Relaxed surfaces of NiCo2Ga3 (Cmmm)

Miller indices refer to the conventional cell with roughly a = 4.1 Å, b = 12.2 Å, c = 2.9 Å. A slab's termination, or an adsorbate's site, needn't be the most stable one. Unless it was free, the lattice is the bulk crystal's, which may come from another functional.

A (010) slab (4 Co, 6 Ga and 2 Ni atoms, net moment 1.4 μB), relaxed in RPBE:
12
Lattice="2.9633 0 0 0 4.1058 0 0 0 24.4012" pbc="T T F"
Ga 1.482 0 6.84
Co 0 2.053 7.185
Ga 1.482 2.053 9.1
Ni 0 0 9.177
Co 0 2.053 11.145
Ga 1.482 0 11.209
Ga 1.482 2.053 13.193
Co 0 0 13.256
Ni 0 2.053 15.224
Ga 1.482 0 15.301
Co 0 0 17.216
Ga 1.482 2.053 17.561

A (010) slab with H added as an adsorbate (8 Co, 12 Ga, 1 H and 4 Ni atoms, net moment 2.3 μB), relaxed in RPBE with the first 16 atoms held:
25
Lattice="2.9633 4.1058 0 -2.9633 4.1058 0 0 0 24.4012" pbc="T T F"
Ga -1.482 4.106 5.59
Ga 1.482 4.106 5.59
Co 0 2.053 5.935
Co 0 6.159 5.935
Ni 0 0 7.927
Ga -1.482 2.053 7.85
Ga 1.482 2.053 7.85
Ni 0 4.106 7.927
Co 0 2.053 9.895
Co 0 6.159 9.895
Ga -1.482 4.106 9.959
Ga 1.482 4.106 9.959
Ga -1.482 2.053 11.943
Ga 1.482 2.053 11.943
Co 0 0 12.006
Co 0 4.106 12.006
Ni 0 2.053 14.01
Ga -1.482 4.106 14.004
Ni 0 6.159 14.01
Ga 1.482 4.106 14.077
Co -2.828 4.105 16.005
Co -0.136 4.105 16.005
Ga 1.482 2.177 16.272
Ga 1.482 6.035 16.272
H -1.482 4.113 17.054

A (010) slab with H added as an adsorbate (8 Co, 12 Ga, 1 H and 4 Ni atoms, net moment 2.3 μB), relaxed in RPBE with the first 16 atoms held:
25
Lattice="2.9633 4.1058 0 -2.9633 4.1058 0 0 0 24.4012" pbc="T T F"
Ga -1.482 4.106 5.59
Ga 1.482 4.106 5.59
Co 0 2.053 5.935
Co 0 6.159 5.935
Ni 0 0 7.927
Ga -1.482 2.053 7.85
Ga 1.482 2.053 7.85
Ni 0 4.106 7.927
Co 0 2.053 9.895
Co 0 6.159 9.895
Ga -1.482 4.106 9.959
Ga 1.482 4.106 9.959
Ga -1.482 2.053 11.943
Ga 1.482 2.053 11.943
Co 0 0 12.006
Co 0 4.106 12.006
Ni 0 2.034 13.994
Ga -1.478 4.104 14.045
Ga 1.478 4.104 14.045
Ni 0 6.174 13.998
Co 0 4.088 15.947
Co 0 8.192 16.043
Ga -1.484 6.143 16.285
Ga 1.484 6.143 16.285
H 0 0.132 17.536

A (010) slab with CH3 added as an adsorbate (1 C, 8 Co, 12 Ga, 3 H and 4 Ni atoms, net moment 2.4 μB), relaxed in RPBE with the first 16 atoms held:
28
Lattice="2.9633 4.1058 0 -2.9633 4.1058 0 0 0 24.4012" pbc="T T F"
Ga -1.482 4.106 5.59
Ga 1.482 4.106 5.59
Co 0 2.053 5.935
Co 0 6.159 5.935
Ni 0 0 7.927
Ga -1.482 2.053 7.85
Ga 1.482 2.053 7.85
Ni 0 4.106 7.927
Co 0 2.053 9.895
Co 0 6.159 9.895
Ga -1.482 4.106 9.959
Ga 1.482 4.106 9.959
Ga -1.482 2.053 11.943
Ga 1.482 2.053 11.943
Co 0 0 12.006
Co 0 4.106 12.006
Ni 0 2.061 13.982
Ni 0 6.157 13.982
Ga -1.515 4.11 14.064
Ga 1.515 4.11 14.064
Co 0 4.129 15.921
Co 0 0.017 16.19
Ga -1.477 2.073 16.215
Ga 1.477 2.073 16.215
C 0 8.123 18.26
H 0 7.088 18.629
H -2.069 4.513 18.657
H 2.069 4.513 18.657

A (010) slab with CH3 added as an adsorbate (1 C, 8 Co, 12 Ga, 3 H and 4 Ni atoms, net moment 3 μB), relaxed in RPBE with the first 16 atoms held:
28
Lattice="2.9633 4.1058 0 -2.9633 4.1058 0 0 0 24.4012" pbc="T T F"
Ga -1.482 4.106 5.59
Ga 1.482 4.106 5.59
Co 0 2.053 5.935
Co 0 6.159 5.935
Ni 0 0 7.927
Ga -1.482 2.053 7.85
Ga 1.482 2.053 7.85
Ni 0 4.106 7.927
Co 0 2.053 9.895
Co 0 6.159 9.895
Ga -1.482 4.106 9.959
Ga 1.482 4.106 9.959
Ga -1.482 2.053 11.943
Ga 1.482 2.053 11.943
Co 0 0 12.006
Co 0 4.106 12.006
Ni -0.021 2.014 14.009
Ga -1.482 4.083 14.017
Ni 0.018 6.121 14.005
Ga 1.48 4.063 14.09
Co -2.806 4.123 16.052
Co -0.159 4.125 16.053
Ga 1.48 2.184 16.155
Ga 1.48 6.019 16.19
C -1.486 3.641 17.859
H -2.377 4.213 18.183
H -0.599 4.215 18.187
H -1.486 2.694 18.421

A (010) slab with CH3 added as an adsorbate (1 C, 8 Co, 12 Ga, 3 H and 4 Ni atoms, net moment 2.5 μB), relaxed in RPBE with the first 16 atoms held:
28
Lattice="2.9633 4.1058 0 -2.9633 4.1058 0 0 0 24.4012" pbc="T T F"
Ga -1.482 4.106 5.59
Ga 1.482 4.106 5.59
Co 0 2.053 5.935
Co 0 6.159 5.935
Ni 0 0 7.927
Ga -1.482 2.053 7.85
Ga 1.482 2.053 7.85
Ni 0 4.106 7.927
Co 0 2.053 9.895
Co 0 6.159 9.895
Ga -1.482 4.106 9.959
Ga 1.482 4.106 9.959
Ga -1.482 2.053 11.943
Ga 1.482 2.053 11.943
Co 0 0 12.006
Co 0 4.106 12.006
Ni 0.027 2.052 13.994
Ga -1.482 4.1 14.031
Ga 1.482 4.11 14.03
Ni -0.027 6.158 13.994
Co 0.001 4.104 15.917
Co 2.963 4.104 15.917
Ga 1.482 6.155 16.198
Ga -1.482 6.157 16.672
C 1.482 2.06 18.735
H 0.585 2.584 19.087
H -1.482 5.133 19.105
H -0.585 6.69 19.087

A (010) slab (8 Co, 12 Ga and 4 Ni atoms, net moment 2.1 μB), relaxed in RPBE with the first 16 atoms held:
24
Lattice="2.9633 4.1058 0 -2.9633 4.1058 0 0 0 24.4012" pbc="T T F"
Ga -1.482 4.106 5.59
Ga 1.482 4.106 5.59
Co 0 2.053 5.935
Co 0 6.159 5.935
Ni 0 0 7.927
Ga -1.482 2.053 7.85
Ga 1.482 2.053 7.85
Ni 0 4.106 7.927
Co 0 2.053 9.895
Co 0 6.159 9.895
Ga -1.482 4.106 9.959
Ga 1.482 4.106 9.959
Ga -1.482 2.053 11.943
Ga 1.482 2.053 11.943
Co 0 0 12.006
Co 0 4.106 12.006
Ni 0 2.053 13.98
Ni 0 6.159 13.98
Ga -1.482 4.106 14.052
Ga 1.482 4.106 14.052
Co 0 0 15.968
Co 0 4.106 15.968
Ga -1.482 2.053 16.332
Ga 1.482 2.053 16.332
